Relaxed structures from a DFT study of the reaction O-SiMe2(NMe2)* + H2O → O-SiMe(NMe2)(OH)* + CH4 (co-reactant's ligand exchange; following O-H* + SiMe2(NMe2)2 → O-SiMe2(NMe2)* + HNMe2; the grafted Si is bonded to one O of the surface) on α-cristobalite SiO2(101) with 4.9 single silanols per nm²

They can include metastable forms and reference structures, such as a clean host or a free molecule. Learned potentials proposed many of the starting structures, and made any amorphous part.

A slab (C4H29NO65Si33), relaxed in r2SCAN+rVV10 with the first 40 atoms held:
132
Lattice="12.8567 0 0 -2.0524 12.6918 0 0 0 27.5" pbc="T T F"
H 7.08 2.814 6
H 3.353 5.987 6
H -0.375 9.16 6
H 8.755 12.333 6
H 1.73 0.184 6.474
H 10.859 3.357 6.474
H 7.132 6.53 6.474
H 3.405 9.703 6.474
O 5.86 1.102 7.332
O 2.133 4.275 7.332
O 11.262 7.448 7.332
O 7.535 10.621 7.332
Si 6.589 2.542 7.355
Si 2.862 5.715 7.355
Si -0.866 8.888 7.355
Si 8.264 12.061 7.355
Si 2.254 0.295 7.843
O 9.267 0.518 7.773
Si 11.383 3.467 7.843
O 5.539 3.691 7.773
Si 7.656 6.64 7.843
O 1.812 6.864 7.773
Si 3.929 9.813 7.843
O 10.941 10.037 7.773
O 0 2.816 7.898
O 9.129 5.989 7.898
O 5.402 9.162 7.898
O 1.675 12.335 7.898
Si 5.232 0.017 8.345
O 2.383 1.84 8.29
Si 1.505 3.19 8.345
O 11.512 5.013 8.29
Si 10.634 6.363 8.345
O 7.785 8.186 8.29
Si 6.907 9.536 8.345
O 4.058 11.358 8.29
O 7.806 2.577 8.414
O 4.078 5.75 8.414
O 0.351 8.923 8.414
O 9.481 12.096 8.414
Si 9.107 1.723 8.847
Si 10.778 11.239 8.845
O 10.409 2.677 8.863
Si 5.375 4.889 8.86
O 6.679 5.845 8.864
Si 1.644 8.067 8.857
O 2.958 9.009 8.865
O -0.773 12.19 8.866
O 5.317 0.645 9.826
O 1.545 3.838 9.819
O 10.687 7.002 9.821
O 6.891 10.108 9.865
O 8.939 1.154 10.349
O 10.54 10.675 10.337
O 5.186 4.305 10.358
O 1.375 7.549 10.363
O 0.124 2.121 11.197
O 9.199 5.332 11.196
O 1.904 11.557 11.177
Si 4.658 0.319 11.257
Si 0.897 3.543 11.258
Si 10.018 6.727 11.252
Si 6.327 9.873 11.363
O 5.559 8.46 11.46
O 3.576 1.481 11.569
O -0.132 4.726 11.629
O 9.014 7.941 11.598
Si -1.733 10.856 11.834
O 5.335 11.088 11.76
Si 9.446 1.384 11.867
Si 5.652 4.461 11.905
O 3.377 7.008 11.93
Si 1.915 7.676 11.886
O -0.261 10.226 11.922
O 10.907 0.75 12.114
O 7.151 3.888 12.114
O 9.566 2.949 12.249
Si 12.461 1.1 12.348
Si 8.688 4.302 12.344
Si 1.25 10.619 12.342
O -1.619 12.412 12.255
O 5.796 0.368 12.412
O 2.069 3.52 12.372
O 5.711 6.003 12.359
O 11.166 6.712 12.389
O 2.047 9.21 12.398
O 7.549 9.931 12.434
Si 4.858 7.379 12.462
Si 3.359 2.604 12.715
O 8.394 0.636 12.833
O 4.648 3.575 12.826
Si -0.369 5.858 12.763
O 0.897 6.855 12.848
Si 8.874 9.061 12.751
O 10.136 10.058 12.835
Si 5.108 12.286 12.816
O 1.258 11.477 13.708
O -0.17 1.801 13.807
O 8.897 5.017 13.8
H 3.101 0.845 14.031
O 4.724 7.899 13.966
H 0.74 1.77 14.135
O 3.006 1.811 14.102
H 9.802 4.99 14.142
O -0.726 5.138 14.181
H 8.689 7.362 14.201
O 8.704 8.328 14.202
H -0.405 4.237 14.301
O 4.975 11.692 14.321
H 5.414 8.393 14.479
H 1.95 11.435 14.466
H 5.345 1.711 14.915
H 6.274 10.202 14.929
H 7.296 9.048 15.093
H 7.057 1.871 15.306
O 6.408 9.346 15.359
H 3.548 9.546 15.352
C 6.117 1.409 15.623
Si 4.304 12.269 15.725
N 2.754 11.443 15.848
H 1.86 9.538 15.86
C 2.839 9.987 16.052
H 3.733 0.423 16.559
H 5.862 1.831 16.597
H 0.787 11.589 16.568
C 1.764 12.045 16.75
H 6.388 12.31 17.029
H 3.14 9.734 17.075
C 5.415 11.824 17.138
H 5.588 10.751 17.216
H 2.018 11.892 17.806
H 4.978 12.176 18.077

A slab (C4H29NO65Si33), relaxed in r2SCAN+rVV10 with the first 40 atoms held:
132
Lattice="12.8567 0 0 -2.0524 12.6918 0 0 0 27.5" pbc="T T F"
H 7.08 2.814 6
H 3.353 5.987 6
H -0.375 9.16 6
H 8.755 12.333 6
H 1.73 0.184 6.474
H 10.859 3.357 6.474
H 7.132 6.53 6.474
H 3.405 9.703 6.474
O 5.86 1.102 7.332
O 2.133 4.275 7.332
O 11.262 7.448 7.332
O 7.535 10.621 7.332
Si 6.589 2.542 7.355
Si 2.862 5.715 7.355
Si -0.866 8.888 7.355
Si 8.264 12.061 7.355
Si 2.254 0.295 7.843
O 9.267 0.518 7.773
Si 11.383 3.467 7.843
O 5.539 3.691 7.773
Si 7.656 6.64 7.843
O 1.812 6.864 7.773
Si 3.929 9.813 7.843
O 10.941 10.037 7.773
O 0 2.816 7.898
O 9.129 5.989 7.898
O 5.402 9.162 7.898
O 1.675 12.335 7.898
Si 5.232 0.017 8.345
O 2.383 1.84 8.29
Si 1.505 3.19 8.345
O 11.512 5.013 8.29
Si 10.634 6.363 8.345
O 7.785 8.186 8.29
Si 6.907 9.536 8.345
O 4.058 11.358 8.29
O 7.806 2.577 8.414
O 4.078 5.75 8.414
O 0.351 8.923 8.414
O 9.481 12.096 8.414
Si 9.111 1.724 8.839
O 10.408 2.682 8.862
Si 5.377 4.891 8.854
O 6.679 5.848 8.864
Si 1.647 8.065 8.852
O 2.955 9.015 8.866
Si 10.775 11.237 8.851
O -0.774 12.188 8.865
O 5.289 0.617 9.845
O 1.541 3.825 9.827
O 10.684 7.02 9.813
O 6.88 10.157 9.842
O 8.957 1.136 10.33
O 1.427 7.487 10.345
O 10.525 10.672 10.343
O 5.188 4.31 10.352
O 0.144 2.112 11.239
O 9.176 5.365 11.167
Si 9.997 6.758 11.24
O 1.777 11.634 11.246
Si 4.629 0.347 11.292
Si 0.9 3.544 11.275
O 5.492 8.508 11.341
Si 6.276 9.927 11.323
O 3.609 1.563 11.606
O -0.144 4.725 11.626
O 8.991 7.967 11.583
O 5.283 11.129 11.744
Si 9.453 1.402 11.843
Si 5.673 4.496 11.887
Si 1.912 7.664 11.878
Si 11.07 10.829 11.859
O -0.319 10.183 11.961
O 10.902 0.761 12.135
O 7.159 3.901 12.107
O 3.386 7.033 12.067
O 9.585 2.978 12.174
Si 8.7 4.32 12.314
O 5.772 6.059 12.282
O 2.038 9.214 12.306
O -1.647 12.384 12.28
Si 12.461 1.088 12.38
O 2.068 3.562 12.394
O 11.145 6.723 12.378
Si 4.912 7.42 12.395
O 7.476 9.946 12.405
Si 1.193 10.598 12.357
O 5.759 0.359 12.455
O 8.369 0.689 12.789
Si 3.38 2.68 12.753
O 4.651 3.681 12.841
Si -0.392 5.864 12.75
O 0.878 6.86 12.832
Si 8.779 9.06 12.759
Si 5.102 12.318 12.834
O 10.058 10.045 12.85
O -0.174 1.773 13.845
O 8.925 5.017 13.773
O 1.3 11.291 13.811
O 4.979 8.021 13.91
H 9.828 4.971 14.121
H 0.729 1.729 14.188
O 3.043 1.94 14.166
O -0.76 5.159 14.173
H 8.723 7.383 14.239
O 8.45 8.304 14.162
H 3.333 1.023 14.254
H -0.385 4.288 14.343
H 5.856 8.172 14.28
H 1.884 10.779 14.438
O 5.067 11.761 14.355
H 8.197 11.896 14.579
H 6.804 2.463 14.745
H 9.361 2.48 14.702
H 3.344 9.119 14.809
H 3.825 10.551 14.954
O 3.087 9.964 15.2
H 7.676 10.424 15.404
C 7.716 11.512 15.483
C 6.896 1.987 15.733
C 9.311 2.002 15.689
Si 6.007 12.197 15.7
N 8.113 1.205 15.845
H 10.206 1.394 15.811
H 6.015 1.357 15.88
H 8.357 11.75 16.335
H 9.338 2.801 16.441
H 6.868 2.782 16.487
H 5.052 10.342 17.054
C 5.126 11.427 17.139
H 4.11 11.809 17.256
H 5.675 11.661 18.054

A slab (C4H29NO65Si33), relaxed in r2SCAN+rVV10 with the first 40 atoms held:
132
Lattice="12.8567 0 0 -2.0524 12.6918 0 0 0 27.5" pbc="T T F"
H 7.08 2.814 6
H 3.353 5.987 6
H -0.375 9.16 6
H 8.755 12.333 6
H 1.73 0.184 6.474
H 10.859 3.357 6.474
H 7.132 6.53 6.474
H 3.405 9.703 6.474
O 5.86 1.102 7.332
O 2.133 4.275 7.332
O 11.262 7.448 7.332
O 7.535 10.621 7.332
Si 6.589 2.542 7.355
Si 2.862 5.715 7.355
Si -0.866 8.888 7.355
Si 8.264 12.061 7.355
Si 2.254 0.295 7.843
O 9.267 0.518 7.773
Si 11.383 3.467 7.843
O 5.539 3.691 7.773
Si 7.656 6.64 7.843
O 1.812 6.864 7.773
Si 3.929 9.813 7.843
O 10.941 10.037 7.773
O 0 2.816 7.898
O 9.129 5.989 7.898
O 5.402 9.162 7.898
O 1.675 12.335 7.898
Si 5.232 0.017 8.345
O 2.383 1.84 8.29
Si 1.505 3.19 8.345
O 11.512 5.013 8.29
Si 10.634 6.363 8.345
O 7.785 8.186 8.29
Si 6.907 9.536 8.345
O 4.058 11.358 8.29
O 7.806 2.577 8.414
O 4.078 5.75 8.414
O 0.351 8.923 8.414
O 9.481 12.096 8.414
Si 9.108 1.722 8.844
Si 1.646 8.064 8.848
O 10.408 2.679 8.862
Si 5.378 4.892 8.856
O 6.68 5.848 8.863
O 2.954 9.014 8.867
Si 10.778 11.238 8.851
O -0.774 12.19 8.864
O 5.274 0.624 9.84
O 1.546 3.836 9.822
O 10.664 7.012 9.82
O 6.912 10.15 9.839
O 8.934 1.147 10.338
O 1.408 7.476 10.334
O 10.554 10.672 10.346
O 5.195 4.33 10.363
O 0.131 2.134 11.217
O 9.186 5.357 11.215
Si 4.628 0.375 11.296
Si 0.893 3.562 11.265
Si 9.992 6.761 11.259
O 5.485 8.519 11.329
Si 6.274 9.937 11.305
O 1.756 11.671 11.274
O 3.617 1.599 11.611
O -0.145 4.75 11.611
O 8.987 7.97 11.611
O 5.274 11.152 11.648
Si 9.428 1.384 11.859
Si 5.67 4.524 11.901
Si 1.907 7.665 11.859
Si 11.078 10.852 11.868
O 3.377 7.023 12.035
O -0.314 10.207 12.026
O 10.898 0.764 12.102
O 7.148 3.924 12.139
O 9.553 2.953 12.224
O 5.767 6.088 12.303
O 2.049 9.219 12.262
O -1.644 12.413 12.272
O 5.773 0.385 12.437
Si 12.449 1.11 12.358
O 2.05 3.578 12.395
Si 8.695 4.312 12.358
O 11.153 6.743 12.386
Si 4.892 7.44 12.38
O 7.452 9.952 12.414
Si 1.215 10.605 12.373
Si -0.388 5.877 12.747
O 8.372 0.636 12.811
Si 3.372 2.713 12.757
O 0.88 6.88 12.839
Si 8.771 9.086 12.767
O 10.042 10.082 12.844
Si 5.086 12.277 12.806
O 4.632 3.724 12.851
O -0.193 1.812 13.817
O 8.925 4.996 13.822
O 1.396 11.255 13.842
O 4.892 8.068 13.89
H 0.707 1.757 14.169
O 3.025 1.985 14.172
H 9.831 4.956 14.16
O -0.731 5.158 14.169
O 8.47 8.368 14.194
O 4.986 11.585 14.244
H 3.407 1.112 14.326
H -0.4 4.261 14.296
H 8.726 7.444 14.293
H 5.736 8.338 14.27
H 1.88 10.673 14.474
H 8.582 12.437 14.502
H 3.464 9.074 14.754
H 9.392 1.895 14.963
O 2.752 9.432 15.314
H 2.206 8.67 15.529
C 8.291 12.161 15.524
H 8.289 11.073 15.591
H 6.684 9.549 15.802
Si 5.568 11.775 15.801
N 9.05 0.018 15.888
C 9.067 1.467 15.921
H 8.078 1.866 16.148
H 9.068 12.536 16.201
H 5.922 0.832 16.252
C 5.943 10.063 16.42
H 5.032 9.462 16.45
H 9.76 1.826 16.693
C 4.19 12.598 16.735
H 3.329 11.925 16.754
H 6.349 10.105 17.433
H 6.516 0.139 17.765

A slab (C4H29NO65Si33), relaxed in r2SCAN+rVV10 with the first 40 atoms held:
132
Lattice="12.8567 0 0 -2.0524 12.6918 0 0 0 27.5" pbc="T T F"
H 7.08 2.814 6
H 3.353 5.987 6
H -0.375 9.16 6
H 8.755 12.333 6
H 1.73 0.184 6.474
H 10.859 3.357 6.474
H 7.132 6.53 6.474
H 3.405 9.703 6.474
O 5.86 1.102 7.332
O 2.133 4.275 7.332
O 11.262 7.448 7.332
O 7.535 10.621 7.332
Si 6.589 2.542 7.355
Si 2.862 5.715 7.355
Si -0.866 8.888 7.355
Si 8.264 12.061 7.355
Si 2.254 0.294 7.843
O 9.266 0.518 7.774
Si 11.383 3.467 7.843
O 5.539 3.691 7.774
Si 7.656 6.64 7.843
O 1.812 6.864 7.774
Si 3.929 9.813 7.843
O 10.942 10.037 7.774
O 0 2.816 7.898
O 9.129 5.989 7.898
O 5.402 9.162 7.898
O 1.675 12.335 7.898
Si 5.232 0.017 8.345
O 2.383 1.84 8.29
Si 1.505 3.19 8.345
O 11.512 5.013 8.29
Si 10.634 6.363 8.345
O 7.785 8.186 8.29
Si 6.907 9.536 8.345
O 4.058 11.358 8.29
O 7.806 2.577 8.414
O 4.078 5.75 8.414
O 0.351 8.923 8.414
O 9.48 12.096 8.414
Si 9.103 1.721 8.846
Si 5.38 4.891 8.846
Si 10.775 11.238 8.849
O 10.409 2.672 8.865
O 6.678 5.852 8.862
Si 1.651 8.066 8.859
O 2.953 9.021 8.863
O -0.774 12.187 8.868
O 5.218 0.63 9.843
O 1.556 3.812 9.833
O 10.681 7.015 9.819
O 6.938 10.175 9.824
O 8.879 1.153 10.338
O 5.22 4.276 10.327
O 10.528 10.665 10.338
O 1.479 7.513 10.371
O 9.263 5.318 11.213
Si 4.616 0.409 11.327
O 0.131 2.134 11.257
Si 0.919 3.549 11.288
Si 10.03 6.742 11.262
O 5.474 8.551 11.269
Si 6.288 9.948 11.278
O 1.792 11.677 11.366
O -0.113 4.751 11.613
O 8.997 7.928 11.618
O 5.302 11.176 11.614
O 3.609 1.611 11.714
Si 9.44 1.348 11.841
Si 5.732 4.528 11.841
Si 1.964 7.688 11.91
Si 11.065 10.829 11.853
O 10.899 0.682 11.97
O -0.321 10.182 11.969
O 7.2 3.905 12.099
O 5.861 6.106 12.139
O 3.441 7.078 12.136
O 9.598 2.908 12.234
Si 12.42 1.072 12.342
Si 8.746 4.275 12.346
O -1.644 12.382 12.282
O 5.822 0.446 12.406
O 2.067 3.574 12.424
O 11.194 6.75 12.387
Si 4.995 7.449 12.36
O 2.053 9.242 12.353
O 7.465 9.939 12.387
Si 1.176 10.599 12.409
Si -0.347 5.879 12.749
O 8.418 0.604 12.846
Si 3.43 2.785 12.829
O 4.681 3.807 12.82
Si 8.768 9.06 12.752
O 10.052 10.042 12.844
Si 5.098 12.293 12.763
O 0.925 6.873 12.85
O 12.552 1.736 13.817
O 8.966 4.958 13.814
O 5.226 8.01 13.866
O 1.132 11.223 13.905
H 9.877 4.931 14.14
H 6.143 8.167 14.13
O -0.705 5.155 14.168
O 8.419 8.343 14.175
O 4.912 11.556 14.18
O 3.362 2.23 14.339
H -0.332 4.276 14.306
H 8.728 7.437 14.289
H 0.258 1.217 14.424
H 2.681 1.594 14.62
H 1.915 11.17 14.571
H 0.005 12.26 14.645
H 3.664 9.193 15.02
O 1.582 0.281 15.141
H 5.342 1.329 15.413
H 1.999 9.06 15.606
H 7.075 1.486 15.692
Si 4.405 11.825 15.711
C 2.981 9.496 15.813
N 2.867 10.964 15.857
C 6.179 0.939 15.999
H 1.575 0.008 16.061
H 5.88 10.05 16.58
H 3.344 9.089 16.764
H 1.019 10.899 16.844
C 5.672 11.088 16.847
H 6.611 11.64 16.773
H 1.863 12.462 16.946
C 1.997 11.379 16.957
H 6.001 1.175 17.05
H 2.392 11.085 17.939
H 5.352 11.113 17.891

A slab (C4H27NO64Si33), relaxed in r2SCAN+rVV10 with the first 40 atoms held:
129
Lattice="12.8567 0 0 -2.0524 12.6918 0 0 0 27.5" pbc="T T F"
H 7.08 2.814 6
H 3.353 5.987 6
H -0.375 9.16 6
H 8.755 12.333 6
H 1.73 0.184 6.474
H 10.859 3.357 6.474
H 7.132 6.53 6.474
H 3.405 9.703 6.474
O 5.86 1.102 7.332
O 2.133 4.275 7.332
O 11.262 7.448 7.332
O 7.535 10.621 7.332
Si 6.589 2.542 7.355
Si 2.862 5.715 7.355
Si -0.866 8.888 7.355
Si 8.264 12.061 7.355
Si 2.254 0.294 7.843
O 9.266 0.518 7.774
Si 11.383 3.467 7.843
O 5.539 3.691 7.774
Si 7.656 6.64 7.843
O 1.812 6.864 7.774
Si 3.929 9.813 7.843
O 10.942 10.037 7.774
O 0 2.816 7.898
O 9.129 5.989 7.898
O 5.402 9.162 7.898
O 1.675 12.335 7.898
Si 5.232 0.017 8.345
O 2.383 1.84 8.29
Si 1.505 3.19 8.345
O 11.512 5.013 8.29
Si 10.634 6.363 8.345
O 7.785 8.186 8.29
Si 6.907 9.536 8.345
O 4.058 11.358 8.29
O 7.806 2.577 8.414
O 4.078 5.75 8.414
O 0.351 8.923 8.414
O 9.48 12.096 8.414
Si 9.107 1.721 8.848
O 10.408 2.677 8.863
Si 5.377 4.891 8.854
O 6.679 5.848 8.863
Si 1.65 8.065 8.854
O 2.953 9.019 8.865
Si 10.78 11.238 8.854
O -0.775 12.194 8.864
O 5.255 0.663 9.818
O 1.528 3.831 9.825
O 10.666 7.009 9.819
O 6.891 10.163 9.836
O 8.928 1.15 10.347
O 5.191 4.303 10.348
O 1.447 7.493 10.351
O 10.589 10.672 10.356
O 0.07 2.177 11.248
O 9.166 5.377 11.225
O 1.749 11.686 11.233
Si 4.58 0.416 11.256
Si 0.858 3.593 11.267
Si 9.976 6.779 11.253
O 5.462 8.538 11.328
Si 6.248 9.953 11.303
O 3.548 1.618 11.576
O -0.159 4.803 11.597
O 8.977 8.005 11.568
O 5.247 11.173 11.653
Si 9.401 1.393 11.875
Si 5.658 4.52 11.886
Si 1.925 7.693 11.887
Si 11.066 10.883 11.891
O 10.862 0.767 12.149
O 7.134 3.917 12.143
O 3.387 7.063 12.12
O -0.318 10.275 12.131
O 9.534 2.963 12.23
O 5.768 6.086 12.246
O 2.052 9.26 12.264
O -1.673 12.449 12.27
O 5.733 0.453 12.383
Si 12.41 1.137 12.385
O 2.015 3.606 12.399
Si 8.675 4.324 12.363
O 11.127 6.779 12.39
Si 4.924 7.454 12.415
O 7.436 9.979 12.402
Si 1.231 10.643 12.367
Si 3.336 2.731 12.736
Si -0.404 5.922 12.744
Si 8.75 9.101 12.741
O 8.33 0.652 12.826
O 4.608 3.723 12.829
O 0.861 6.924 12.837
O 10.02 10.101 12.845
Si 5.022 12.32 12.777
O 8.907 5.003 13.829
O 1.462 11.333 13.831
O -0.222 1.816 13.852
O 5.062 8.042 13.917
O 3.004 1.98 14.146
O 8.434 8.343 14.145
H 3.318 1.072 14.238
H 0.685 1.781 14.188
H 9.817 4.974 14.158
O -0.761 5.196 14.158
H 8.72 7.427 14.236
H 5.949 8.25 14.232
H 2.341 11.197 14.208
O 4.776 11.671 14.223
H -0.372 4.331 14.326
H 8.372 12.009 14.852
H 7.497 1.818 15.22
H 9.614 0.805 15.36
H 5.84 1.466 15.683
C 7.885 12.513 15.7
Si 5.15 12.106 15.8
C 6.885 1.244 15.919
H 7.688 9.851 15.976
N 6.765 11.747 16.218
H 3.991 10.045 16.535
H 8.643 12.657 16.479
C 7.181 10.456 16.736
H 2.95 11.458 16.677
C 3.973 11.099 16.824
H 7.085 1.617 16.925
H 6.326 9.892 17.107
H 7.88 10.591 17.571
H 4.19 11.166 17.891

A slab (C3H25NO65Si33), relaxed in r2SCAN+rVV10 with the first 40 atoms held:
127
Lattice="12.8567 0 0 -2.0524 12.6918 0 0 0 27.5" pbc="T T F"
H 7.08 2.814 6
H 3.353 5.987 6
H -0.375 9.16 6
H 8.755 12.333 6
H 1.73 0.184 6.474
H 10.859 3.357 6.474
H 7.132 6.53 6.474
H 3.405 9.703 6.474
O 5.86 1.102 7.332
O 2.133 4.275 7.332
O 11.262 7.448 7.332
O 7.535 10.621 7.332
Si 6.589 2.542 7.355
Si 2.862 5.715 7.355
Si -0.866 8.888 7.355
Si 8.264 12.061 7.355
Si 2.254 0.295 7.843
O 9.267 0.518 7.773
Si 11.383 3.467 7.843
O 5.539 3.691 7.773
Si 7.656 6.64 7.843
O 1.812 6.864 7.773
Si 3.929 9.813 7.843
O 10.941 10.037 7.773
O 0 2.816 7.898
O 9.129 5.989 7.898
O 5.402 9.162 7.898
O 1.675 12.335 7.898
Si 5.232 0.017 8.345
O 2.383 1.84 8.29
Si 1.505 3.19 8.345
O 11.512 5.013 8.29
Si 10.634 6.363 8.345
O 7.785 8.186 8.29
Si 6.907 9.536 8.345
O 4.058 11.358 8.29
O 7.806 2.577 8.414
O 4.078 5.75 8.414
O 0.351 8.923 8.414
O 9.481 12.096 8.414
Si 9.108 1.722 8.848
O 10.409 2.677 8.862
Si 5.377 4.892 8.856
O 6.68 5.848 8.863
Si 1.646 8.065 8.851
O 2.954 9.015 8.866
Si 10.778 11.238 8.851
O -0.773 12.19 8.865
O 5.262 0.634 9.832
O 1.544 3.833 9.822
O 10.691 7.01 9.815
O 6.896 10.141 9.85
O 1.406 7.496 10.343
O 10.554 10.672 10.346
O 8.94 1.156 10.35
O 5.191 4.328 10.36
O 0.142 2.118 11.22
O 9.191 5.35 11.185
Si 10.001 6.752 11.24
Si 4.617 0.375 11.284
Si 0.889 3.554 11.264
Si 6.29 9.922 11.331
O 1.794 11.644 11.282
O 5.48 8.519 11.365
O 3.582 1.574 11.607
O -0.159 4.732 11.608
O 8.992 7.966 11.555
O 5.305 11.146 11.714
Si 9.441 1.397 11.871
Si 5.667 4.517 11.899
Si 1.911 7.649 11.871
Si 11.08 10.842 11.868
O 3.38 7.002 12.017
O -0.304 10.206 12.01
O 10.904 0.767 12.123
O 7.151 3.921 12.122
O 9.562 2.966 12.236
Si 8.694 4.322 12.341
O 5.761 6.075 12.316
O 2.051 9.199 12.317
O -1.644 12.399 12.282
O 5.785 0.431 12.398
Si 12.459 1.102 12.369
O 2.05 3.58 12.391
O 11.148 6.732 12.379
Si 4.886 7.43 12.409
O 7.475 9.91 12.433
Si 1.221 10.59 12.379
Si 3.362 2.702 12.749
Si -0.397 5.862 12.745
O 8.387 0.653 12.835
O 4.636 3.693 12.838
O 0.878 6.852 12.832
Si 8.801 9.038 12.757
O 10.056 10.057 12.841
Si 5.082 12.327 12.804
O -0.173 1.807 13.824
O 8.913 5.042 13.792
O 1.369 11.267 13.846
O 4.848 8.026 13.917
H 9.818 5.011 14.136
H 8.658 7.28 14.129
H 0.733 1.77 14.163
O 3.015 1.969 14.164
O -0.755 5.139 14.161
O 8.602 8.244 14.157
H 3.348 1.071 14.279
H -0.428 4.241 14.288
H 5.552 8.57 14.335
O 4.905 11.754 14.285
H 1.932 10.764 14.47
H 3.491 9.1 14.728
H 7.307 11.267 15.065
O 3.262 9.868 15.282
Si 4.553 10.845 15.581
N 5.946 9.848 15.83
H 8.046 9.838 15.798
C 7.231 10.555 15.888
H 6.644 8.072 16.707
H 3.158 12.499 16.735
H 4.897 8.324 16.839
H 7.355 11.1 16.834
C 5.866 8.823 16.872
C 4.073 11.952 16.974
H 4.854 12.687 17.178
H 6.011 9.241 17.878
H 3.89 11.384 17.888

A slab (C3H25NO65Si33), relaxed in r2SCAN+rVV10 with the first 40 atoms held:
127
Lattice="12.8567 0 0 -2.0524 12.6918 0 0 0 27.5" pbc="T T F"
H 7.08 2.814 6
H 3.353 5.987 6
H -0.375 9.16 6
H 8.755 12.333 6
H 1.73 0.184 6.474
H 10.859 3.357 6.474
H 7.132 6.53 6.474
H 3.405 9.703 6.474
O 5.86 1.102 7.332
O 2.133 4.275 7.332
O 11.262 7.448 7.332
O 7.535 10.621 7.332
Si 6.589 2.542 7.355
Si 2.862 5.715 7.355
Si -0.866 8.888 7.355
Si 8.264 12.061 7.355
Si 2.254 0.295 7.843
O 9.267 0.518 7.773
Si 11.383 3.467 7.843
O 5.539 3.691 7.773
Si 7.656 6.64 7.843
O 1.812 6.864 7.773
Si 3.929 9.813 7.843
O 10.941 10.037 7.773
O 0 2.816 7.898
O 9.129 5.989 7.898
O 5.402 9.162 7.898
O 1.675 12.335 7.898
Si 5.232 0.017 8.345
O 2.383 1.84 8.29
Si 1.505 3.19 8.345
O 11.512 5.013 8.29
Si 10.634 6.363 8.345
O 7.785 8.186 8.29
Si 6.907 9.536 8.345
O 4.058 11.358 8.29
O 7.806 2.577 8.414
O 4.078 5.75 8.414
O 0.351 8.923 8.414
O 9.481 12.096 8.414
Si 9.109 1.723 8.847
Si 1.643 8.063 8.849
Si 10.782 11.239 8.849
O 10.408 2.679 8.862
Si 5.377 4.892 8.858
O 6.68 5.848 8.863
O 2.954 9.012 8.867
O -0.773 12.194 8.864
O 5.28 0.641 9.834
O 1.541 3.833 9.821
O 10.663 7.016 9.819
O 6.896 10.128 9.849
O 8.95 1.151 10.347
O 1.368 7.487 10.329
O 5.197 4.321 10.36
O 10.592 10.671 10.351
O 0.112 2.136 11.217
O 9.206 5.352 11.218
O 1.829 11.615 11.231
Si 4.63 0.359 11.28
Si 0.885 3.56 11.261
Si 10.011 6.755 11.263
Si 6.298 9.922 11.334
O 5.53 8.508 11.441
O 3.581 1.541 11.618
O -0.152 4.743 11.613
O 8.999 7.958 11.632
O 5.301 11.144 11.681
Si 1.935 7.626 11.838
Si 9.436 1.389 11.872
Si 5.671 4.507 11.902
O 3.398 6.964 11.887
Si -1.735 10.869 11.868
O 10.896 0.756 12.144
O 7.157 3.91 12.122
O -0.267 10.241 12.063
O 9.564 2.956 12.241
O 5.76 6.056 12.332
O 2.09 9.18 12.263
Si 1.282 10.571 12.349
O -1.627 12.428 12.27
O 5.766 0.379 12.432
Si 12.45 1.115 12.37
O 2.05 3.564 12.382
Si 8.696 4.312 12.359
O 11.177 6.754 12.382
Si 4.859 7.403 12.432
O 7.52 9.994 12.399
Si 3.361 2.686 12.745
O 8.363 0.653 12.818
O 4.644 3.664 12.83
Si -0.372 5.876 12.75
O 0.916 6.848 12.831
Si 8.823 9.108 12.752
O 10.103 10.082 12.844
Si 5.086 12.293 12.803
O -0.177 1.81 13.829
O 8.909 5.009 13.821
O 1.465 11.252 13.823
O 4.68 7.921 13.934
H 0.735 1.785 14.156
O 2.993 1.975 14.167
H 9.818 4.998 14.154
O -0.741 5.163 14.168
O 8.56 8.435 14.219
H 2.315 11.101 14.249
H 3.355 1.095 14.317
H -0.386 4.28 14.321
H 8.583 7.472 14.279
O 4.909 11.651 14.27
H 5.282 8.513 14.428
H 9.194 12.016 14.9
H 7.137 9.299 15.02
H 9.796 1.375 15.082
O 6.261 9.578 15.334
Si 5.84 11.152 15.55
H 8.15 1.191 15.69
H 8.66 10.555 15.744
C 8.606 11.643 15.748
N 7.236 12.109 15.681
C 9.18 0.858 15.829
H 9.093 11.994 16.668
H 9.515 1.183 16.823
H 3.794 10.632 16.823
C 4.691 11.231 16.993
H 4.375 12.258 17.187
H 5.179 10.854 17.893
